Relaxed structures: amorphous Zr35Hf34Lu31 oxynitride with 49% N

A learned potential made each cell by melting and quenching, and DFT then relaxed it at 0 K.

A cell of the glass, with its volume free (Hf13Lu13N29O30Zr14), relaxed in r2SCAN+rVV10:
99
Lattice="10.9834 0 0 0 10.9834 0 0 0 10.9834" pbc="T T T"
N 6.732 6.337 0.035
Lu 9.792 10.152 0.095
Lu 1.96 8.862 0.253
N 5.559 1.311 0.507
N 4.476 4.326 0.484
N 6 9.341 0.511
Lu 9.012 3.419 0.672
Zr 10.661 6.384 0.741
N 3.779 7.341 0.986
Hf 7.62 7.98 1.202
N 2.233 2.348 1.338
O 1.579 5.379 1.291
N 3.264 10.296 1.402
Hf 6.876 0.108 1.617
N 0.206 0.207 1.559
Hf 4.279 2.54 1.597
O 0.776 7.945 1.803
O 8.498 9.77 1.841
Lu 5.81 5.512 1.936
O 10.312 4.587 2.015
N 8.166 1.72 2.225
O 9.305 7.021 2.205
Hf 4.702 8.831 2.252
O 7.776 4.575 2.454
Lu 1.186 3.756 2.749
Lu 2.397 6.753 2.771
N 6.423 7.47 2.787
Zr 2.018 0.42 2.88
O 5.414 3.545 3.077
Hf 9.881 0.874 3.152
O 6.01 10.335 3.204
O 3.701 1.541 3.39
Lu 10.55 8.519 3.506
Hf 7.346 3.034 3.734
Zr 9.248 5.466 3.731
N 0.67 1.859 3.841
O 2.902 4.908 3.883
N 3.853 7.948 3.978
N 1.269 9.992 4.317
Lu 7.307 8.878 4.444
O 1.079 7.221 4.466
N 9.312 10.334 4.458
O 9.161 2.231 4.694
O 10.939 4.556 4.652
N 9.071 7.268 4.824
Lu 3.884 3.086 4.867
N 7.878 4.63 5.243
O 6.34 2.097 5.33
Zr 4.685 6.444 5.266
Zr 2.446 8.703 5.416
Hf 0.236 2.648 5.718
O 6.364 7.342 5.845
Lu 8.073 0.758 5.869
O 5.043 4.544 5.952
Lu 1.338 5.662 5.973
Hf 10.879 10.321 6.011
O 2.005 3.569 6.284
N 6.736 10.058 6.313
Zr 8.076 6.44 6.366
O 3.152 6.822 6.389
O 3.801 1.72 6.518
O 3.55 9.898 6.685
Zr 5.07 0.154 6.819
N 0.606 0.949 6.948
Hf 6.707 3.597 6.883
N 0.987 8.943 7.03
O 9.254 10.449 7.378
O 10.236 3.258 7.456
N 7.781 1.984 7.714
O 0.081 5.943 7.655
O 8.864 7.67 7.865
O 7.26 5.216 8.124
Zr 3.2 2.764 8.2
Zr 7.461 9.7 8.258
Zr 2.07 10.352 8.322
Lu 9.864 1.329 8.463
N 5.287 3.106 8.528
Lu 10.909 7.895 8.624
N 5.701 10.933 8.75
O 6.595 8.013 8.875
Zr 0.009 4.312 8.974
N 2.042 4.117 9.279
O 4.345 6.075 9.336
N 2.822 1.103 9.431
Hf 6.716 1.686 9.444
Hf 8.205 6.572 9.557
N 3.436 9.187 9.565
N 0.612 10.136 9.794
O 8.251 0.203 9.921
Hf 5.754 4.651 9.872
Zr 4.967 7.876 10.132
O 1.163 6.948 10.214
N 10.561 2.419 10.273
N 9.643 5.227 10.288
O 7.242 3.374 10.502
Zr 2.815 5.46 10.632
N 9.302 8.003 10.623
Zr 4.299 10.885 10.55
Hf 1.174 1.338 10.924

A cell of the glass, with its volume free (Hf15Lu12N30O31Zr14), relaxed in r2SCAN+rVV10:
102
Lattice="11.1643 0 0 0 11.1643 0 0 0 11.1643" pbc="T T T"
N 4.447 0.918 0.004
O 9.64 1.304 0.078
O 5.322 3.979 0.144
O 1.114 5.899 0.067
N 10.716 9.755 0.06
Hf 3.142 10.427 0.125
Lu 7.563 3.305 0.248
O 9.508 4.686 0.57
Zr 3.833 2.685 0.941
Zr 0.433 4.133 0.88
N 2.008 8.67 0.949
Zr 8.696 6.537 1
N 4.419 7.306 1.248
O 1.655 0.196 1.295
Hf 6.142 0.401 1.415
Hf 5.622 5.788 1.413
O 10.545 7.609 1.71
O 4.673 10.218 1.743
Lu 2.428 6.665 1.816
N 8.044 10.547 1.871
Zr 0.597 9.639 1.964
O 3.6 4.764 2.113
O 7.052 7.243 2.06
Lu 9.504 1.069 2.193
O 11.147 2.563 2.155
O 5.532 2.112 2.262
N 8.314 2.822 2.413
O 2.887 2.165 2.737
O 0.428 5.206 2.728
O 8.973 5.779 3.048
Zr 4.735 8.516 2.965
N 6.016 5.075 3.422
O 11.158 0.036 3.457
Zr 9.787 3.924 3.496
Hf 1.18 1.652 3.697
Hf 10.719 6.937 3.67
Hf 6.678 3.126 3.768
Lu 4.156 0.874 3.926
Hf 7.704 9.988 3.931
N 3.457 7.015 3.965
N 0.765 8.547 3.958
Zr 3.95 5.052 4.075
Hf 7.39 6.714 4.076
N 6.349 0.343 4.159
O 3.647 9.912 4.16
N 6.29 8.463 4.372
N 9.158 8.104 4.517
N 11.034 2.777 4.782
N 8.281 3.485 5.062
N 5.158 2.692 5.151
O 2.42 1.303 5.261
Lu 2.52 8.643 5.308
Hf 10.643 9.684 5.269
N 9.007 10.951 5.286
O 10.711 5.623 5.354
O 2.695 4.402 5.592
Zr 9.317 1.869 5.841
O 7.086 6.154 5.951
Zr 6.144 0.884 6.243
Zr 0.591 4.011 6.39
Lu 9.4 7.027 6.612
Lu 5.822 8.035 6.621
O 1.332 10.359 6.553
Hf 4.011 3.197 6.778
Lu 7.451 4.185 7.149
O 3.628 8.118 7.089
N 10.268 8.928 7.079
O 6.16 10.205 7.109
N 7.795 1.465 7.377
N 10.318 2.782 7.358
Hf 2.385 0.832 7.494
N 4.4 1.134 7.495
O 7.764 8.171 7.463
Lu 8.396 10.199 7.578
N 2.073 2.936 7.763
N 5.388 4.165 7.826
O 8.532 5.802 8.123
O 0.281 5.241 8.176
Lu 0.413 9.839 8.551
N 5.552 7.094 8.793
Zr 9.353 2.042 8.986
Zr 3.563 7.752 9.028
O 9.781 11.113 9.004
Lu 5.609 0.005 9.32
Zr 1.736 4.214 9.332
O 1.448 8.091 9.256
N 1.919 0.128 9.401
N 8.14 3.605 9.378
Zr 7.508 7.557 9.395
Hf 9.743 5.016 9.538
Hf 5.338 5.187 9.518
O 3.348 5.643 9.512
O 4.199 9.531 9.797
N 7.416 9.607 9.758
N 10.983 3.338 10.047
N 9.537 7.085 10.293
Lu 0.726 1.28 10.817
O 7.097 1.023 10.859
N 7.039 5.877 10.945
Hf 0.246 7.784 10.864
Hf 8.812 10.53 10.923
N 2.091 3.151 11.153

A cell of the glass, with its volume free (Hf13Lu12N28O30Zr14), relaxed in r2SCAN+rVV10:
97
Lattice="10.9242 0 0 0 10.9242 0 0 0 10.9242" pbc="T T T"
O 8.312 6.823 0.143
Lu 9.657 8.55 0.343
O 5.08 4.956 0.427
O 2.824 3.66 0.528
Hf 6.33 6.57 0.459
Lu 9.399 2.603 0.659
Zr 1.929 8.162 0.814
Zr 6.643 0.259 1.099
O 2.614 1.014 1.215
N 5.46 2.11 1.294
N 0.077 1.366 1.414
N 0.231 6.86 1.415
N 7.707 4.008 1.51
N 0.797 9.729 1.486
Hf 1.548 2.787 1.768
Lu 9.266 5.525 1.865
Hf 4.239 4.147 2.146
O 3.324 8.609 2.097
N 8.23 1.154 2.207
O 10.763 3.88 2.232
N 6.379 6.913 2.346
N 9.389 9.115 2.497
Hf 9.982 0.113 2.675
N 6.085 9.948 2.675
O 3.535 5.834 2.915
Lu 2.664 10.465 2.919
Hf 7.182 2.787 3.114
Zr 10.859 7.825 3.326
N 2.593 3.308 3.43
Lu 4.645 7.617 3.425
Lu 7.635 8.313 3.398
O 5.439 3.781 3.666
O 4.084 0.877 3.818
N 9.267 6.651 3.811
Lu 10.874 3.133 4.435
O 10.195 0.991 4.501
O 1.179 9.91 4.477
Zr 5.698 10.591 4.528
N 8.66 3.258 4.577
O 3.939 9.398 4.621
Zr 2.597 5.244 4.712
O 1.437 7.243 4.791
Hf 4.325 2.453 4.985
O 7.85 10.394 4.955
N 6.351 1.69 5.103
O 0.637 4.907 5.25
O 6.487 8.158 5.291
Lu 8.508 5.261 5.416
O 3.929 6.861 5.461
Hf 8.278 1.398 5.702
Hf 2.544 8.599 5.806
Hf 0.491 0.321 6.089
N 3.388 4.024 6.109
N 6.612 5.204 6.462
N 0.603 2.328 6.602
Lu 8.261 9.072 6.601
N 3.724 1.324 6.686
Zr 5.588 6.92 6.764
O 10.046 7.833 6.853
Lu 0.497 6.085 7.033
N 1.741 10.006 7.147
N 9.824 10.671 7.172
O 9.548 5.044 7.321
Hf 2.42 2.79 7.475
O 8.232 2.307 7.557
O 1.986 7.5 7.567
N 4.546 8.947 7.715
Zr 6.442 3.647 7.798
O 7.26 10.506 7.888
O 7.196 7.74 8.08
Zr 3.433 10.855 8.106
Lu 10.309 3.254 8.325
Zr 0.241 8.967 8.263
O 4.414 6.062 8.353
N 1.513 4.433 8.73
Lu 8.585 6.244 8.889
Zr 3.417 7.76 9.05
Zr 8.789 0.358 9.085
Hf 6.098 9.412 9.17
N 2.314 1.281 9.288
N 4.827 3.115 9.258
N 7.202 4.623 9.324
N 10.668 7.158 9.393
Zr 3.505 4.752 9.647
O 10.306 1.68 9.755
N 10.299 10.023 9.809
O 2.132 9.247 9.894
N 4.946 10.911 9.952
O 7.682 1.73 10.387
O 9.991 4.424 10.397
Hf 0.632 5.711 10.392
O 5.267 7.921 10.352
N 2.616 6.47 10.534
Zr 3.966 1.612 10.631
O 7.665 9.889 10.575
Zr 0.921 0.27 10.7
Hf 6.523 3.38 10.836

A cell of the glass, with its volume free (Hf13Lu13N29O30Zr14), relaxed in r2SCAN+rVV10:
99
Lattice="11.0244 0 0 0 11.0244 0 0 0 11.0244" pbc="T T T"
Lu 7.942 5.617 0.017
Hf 5.18 7.382 0.12
O 7.972 1.824 0.343
Lu 1.992 6.619 0.352
Lu 10.578 3.801 0.505
Hf 4.826 4.428 0.63
O 0.12 1.8 0.723
N 5.159 0.458 0.802
Zr 3.434 1.541 0.761
O 6.147 8.972 1
N 0.845 8.318 1.152
O 3.565 8.128 1.343
O 2.531 10.774 1.513
O 8.854 4.618 1.647
N 5.934 5.952 1.582
Hf 7.995 9.699 1.629
Hf 6.619 1.622 1.849
N 8.955 7.939 1.863
O 9.697 10.875 1.868
O 2.93 5.357 1.967
N 4.968 2.94 2.148
Zr 4.54 9.889 2.092
Lu 0.597 0.715 2.585
O 2.368 2.226 2.574
O 0.131 4.351 2.577
Zr 10.821 8.305 2.956
N 6.861 10.841 3.025
Lu 7.316 7.038 3.108
Hf 1.907 4.155 3.177
Lu 3.429 7.059 3.337
N 7.524 2.623 3.469
Hf 9.16 3.891 3.511
O 5.27 8.246 3.561
O 10.303 2.016 3.719
Hf 5.926 4.047 3.715
N 4.178 10.797 3.935
O 2.012 8.543 4.128
O 10.118 9.748 4.204
Lu 8.669 0.675 4.322
Hf 3.495 1.68 4.362
N 7.558 5.232 4.402
N 10.335 6.991 4.382
O 2.069 5.648 4.612
O 4.631 5.641 4.553
O 1.639 0.588 4.676
Hf 6.001 10.048 4.802
O 2.097 3.161 5.04
N 7.45 8.477 5.057
N 4.81 3.125 5.174
Zr 2.712 9.943 5.381
N 9.994 4.054 5.509
Zr 9.386 8.378 5.623
Lu 0.153 2.149 5.791
Zr 0.172 5.668 5.791
Lu 5.612 7.12 5.795
N 6.819 0.588 5.895
Hf 3.351 4.643 6.066
O 4.441 8.919 6.13
N 9.676 0.581 6.294
O 3.883 0.862 6.325
Zr 8.194 4.911 6.386
Zr 5.686 2.099 6.805
N 9.709 6.466 7.059
N 6.998 6.375 7.235
N 1.422 5.045 7.423
N 4.163 6.063 7.356
N 2.112 10.039 7.446
Zr 8.051 0.016 7.497
N 6.977 3.598 7.529
O 9.419 9.233 7.591
O 1.007 1.652 7.772
O 3.716 3.141 7.79
Lu 0.009 10.687 7.948
Zr 2.797 0.999 8.054
Lu 3.39 8.16 8.166
O 6.88 9.418 8.161
Zr 8.06 7.691 8.416
Zr 5.773 5.388 8.611
O 6.387 1.109 8.662
Hf 10.564 5.486 8.868
O 9.116 1.134 8.959
Zr 2.648 4.551 9.109
Hf 7.681 2.791 9.411
O 1.845 7.93 9.632
N 9.272 4.092 9.653
N 9.429 6.851 9.823
N 6.607 6.954 9.776
O 4.344 9.016 9.863
O 2.952 0.517 10.007
Lu 6.132 10.318 10.014
N 0.186 10.349 10.135
N 3.948 5.873 10.228
N 6.336 4.054 10.33
N 0.992 4.971 10.32
O 3.345 3.217 10.671
N 8.323 9.977 10.683
Hf 9.684 0.583 10.845
Zr 1.998 9.674 10.75
Lu 10.104 8.515 10.882

A cell of the glass, with its volume free (Hf14Lu12N30O31Zr15), relaxed in r2SCAN+rVV10:
102
Lattice="11.0759 0 0 0 11.0759 0 0 0 11.0759" pbc="T T T"
O 8.343 4.462 0.007
N 7.398 6.929 0.163
Lu 6.566 0.643 0.293
N 7.071 9.63 0.288
N 1.49 9.858 0.475
N 10.347 7.888 0.633
Zr 3.69 6.065 0.719
Zr 3.726 1.92 0.956
Hf 9.373 2.951 1.031
Zr 0.468 0.495 1.201
O 10.705 4.515 1.242
Hf 6.04 8.159 1.215
Zr 8.945 9.308 1.286
Lu 6.742 4.995 1.524
O 2.407 4.219 1.687
O 1.968 6.881 1.733
N 5.113 3.261 2.034
O 5.245 0.673 2.061
Hf 0.778 8.41 2.123
N 2.258 1.081 2.282
O 7.783 0.373 2.388
N 7.954 3.263 2.429
N 4.868 6.274 2.489
O 10.488 10.153 2.481
O 10.448 1.768 2.61
N 7.603 8.522 2.766
O 4.883 9.142 2.772
Lu 0.806 5.321 2.877
Hf 6.41 2.166 3.244
Zr 3.503 10.801 3.333
O 2.319 9.072 3.41
Hf 4.219 4.337 3.504
O 7.926 5.601 3.518
N 10.69 7.216 3.483
Zr 6.598 10.231 3.461
Zr 9.418 0.456 3.996
Zr 3.809 7.573 3.954
Lu 1.187 1.907 4.246
Zr 8.929 3.875 4.249
Zr 8.581 7.387 4.165
O 5.279 0.613 4.359
O 10.965 3.948 4.378
O 2.086 6.319 4.474
N 2.886 3.286 4.726
N 5.689 3.428 4.799
N 8.215 2.046 4.859
N 2.784 0.46 5.181
O 4.464 5.787 5.187
N 7.813 10.355 5.158
N 10.823 0.502 5.35
Hf 0.377 7.261 5.493
N 4.331 8.821 5.494
Hf 4.279 1.876 5.7
O 6.955 7.141 5.668
Hf 6.298 5.139 5.948
N 9.622 7.963 5.947
Lu 2.59 4.966 6.033
O 8.49 4.853 6.069
Lu 6.247 9.17 6.406
N 1.225 8.732 6.492
Hf 2.866 9.866 6.453
Zr 7.689 1.054 6.609
Lu 10.445 9.96 6.745
N 5.733 0.709 6.854
O 0.587 5.676 6.91
Lu 8.406 6.99 7.428
O 3.57 2.348 7.632
Lu 10.086 4.179 7.631
N 6.046 4.845 7.928
O 3.167 5.689 7.929
O 8.801 10.866 7.939
O 0.064 2.429 8.139
O 8.446 2.567 8.092
N 6.801 8.291 8.266
N 3.253 10.488 8.395
Lu 1.808 1.361 8.689
O 0.263 10.828 8.679
Zr 4.875 0.8 8.757
O 8.651 5.331 8.792
Hf 1.478 6.335 8.756
N 9.566 7.994 9.091
Lu 4.068 4.049 9.179
O 6.678 0.069 9.278
Zr 9.781 1.188 9.362
Zr 7.262 3.73 9.39
Hf 7.896 9.54 9.418
Lu 5.814 6.754 9.49
O 1.766 8.129 9.462
O 0.043 5.075 9.578
O 5.643 2.508 9.743
Zr 0.003 9.152 10.025
N 2.671 2.596 10.332
O 2.425 5.352 10.271
Hf 3.233 9.578 10.37
Hf 9.268 6.406 10.581
O 8.246 1.983 10.665
N 4.292 0.199 10.831
N 5.227 5.049 10.786
N 9.647 10.579 10.772
N 11.033 2.043 10.923
N 4.418 7.882 10.905
Hf 1.187 3.881 11.03

A cell of the glass, with its volume free (Hf14Lu13N29O30Zr13), relaxed in r2SCAN+rVV10:
99
Lattice="11.0268 0 0 0 11.0268 0 0 0 11.0268" pbc="T T T"
N 8.664 5.726 0.096
N 7.611 0.623 0.214
Zr 10.834 9.558 0.223
O 4.959 1.335 0.348
O 3.505 4.497 0.344
Lu 9.359 1.821 0.492
O 1.721 10.176 0.626
N 2.048 2.069 0.728
O 4.478 9.739 0.77
O 0.408 4.902 0.858
Hf 6.443 10.269 1.122
O 10.752 7.761 1.351
N 6.113 6.446 1.549
Hf 7.375 4.713 1.582
N 2.782 7.557 1.668
N 10.275 11 1.749
Zr 4.057 2.322 1.947
N 7.85 8.815 1.85
Lu 4.059 5.763 2
Hf 1.106 0.885 2.179
O 8.556 3 2.29
N 5.709 3.698 2.422
Zr 3.555 9.342 2.511
N 3.103 0.38 2.75
Lu 10.313 4.552 2.764
Hf 1.032 7.636 2.878
O 7.075 0.026 2.951
O 0.101 2.565 2.959
Hf 7.052 7.464 3.176
N 8.309 5.67 3.285
Hf 9.19 9.991 3.291
N 3.036 3.266 3.548
Hf 7.25 2.001 3.551
N 5.178 8.635 3.599
N 0.803 5.858 3.733
N 5.182 1.554 3.855
N 10.726 8.808 4.082
O 1.035 0.65 4.293
O 2.467 8.568 4.263
Hf 4.981 3.828 4.419
O 3.868 5.626 4.378
N 8.899 0.828 4.582
Zr 3.157 1.382 4.638
O 7.735 9.039 4.666
Zr 6.117 10.283 4.663
Hf 10.653 2.011 4.942
Zr 1.936 4.583 4.906
O 10.047 4.038 4.977
N 6.938 3.301 5.242
Lu 4.156 7.582 5.228
Zr 8.093 4.951 5.318
O 6.599 6.435 5.415
Lu 10.81 7.018 5.572
Lu 1.18 9.914 5.602
N 1.33 2.68 6.163
N 4.222 2.998 6.176
N 3.129 0.098 6.325
N 6.318 0.395 6.325
N 1.211 5.539 6.54
O 5.337 8.852 6.496
Hf 8.517 0.398 6.643
O 9.751 2.122 6.972
Zr 6.051 2.423 7.041
O 9.319 7.436 6.993
N 0.933 8.232 6.955
N 10.573 10.688 6.98
Lu 7.187 7.732 7.148
O 8.796 4.839 7.257
Lu 10.822 4.092 7.423
Hf 2.844 2.247 7.533
Zr 4.573 10.486 7.55
O 8.181 9.63 7.693
Zr 10.347 8.906 8.106
Hf 1.582 6.731 8.239
Hf 10.925 1.111 8.473
N 7.593 1.192 8.499
O 4.62 1.339 8.547
N 6.046 3.686 8.706
O 1.825 1.06 8.881
O 2.66 3.757 8.882
O 6.791 6.594 8.954
N 3.437 6.823 8.97
Lu 7.89 4.773 9.179
O 0.29 5.367 9.193
O 3.614 9.838 9.163
Lu 4.381 4.995 9.424
Hf 8.088 10.476 9.587
O 10.716 2.799 9.727
N 0.761 8.081 9.757
N 10.132 10.912 9.826
Zr 6.394 2.014 10.023
O 9.205 8.451 10.076
O 6.538 9.386 10.255
Lu 3.175 0.417 10.514
Lu 2.976 8.298 10.512
Zr 1.521 3.686 10.682
Zr 10.522 6.457 10.784
O 7.661 3.329 10.909
Lu 7.356 7.496 10.93
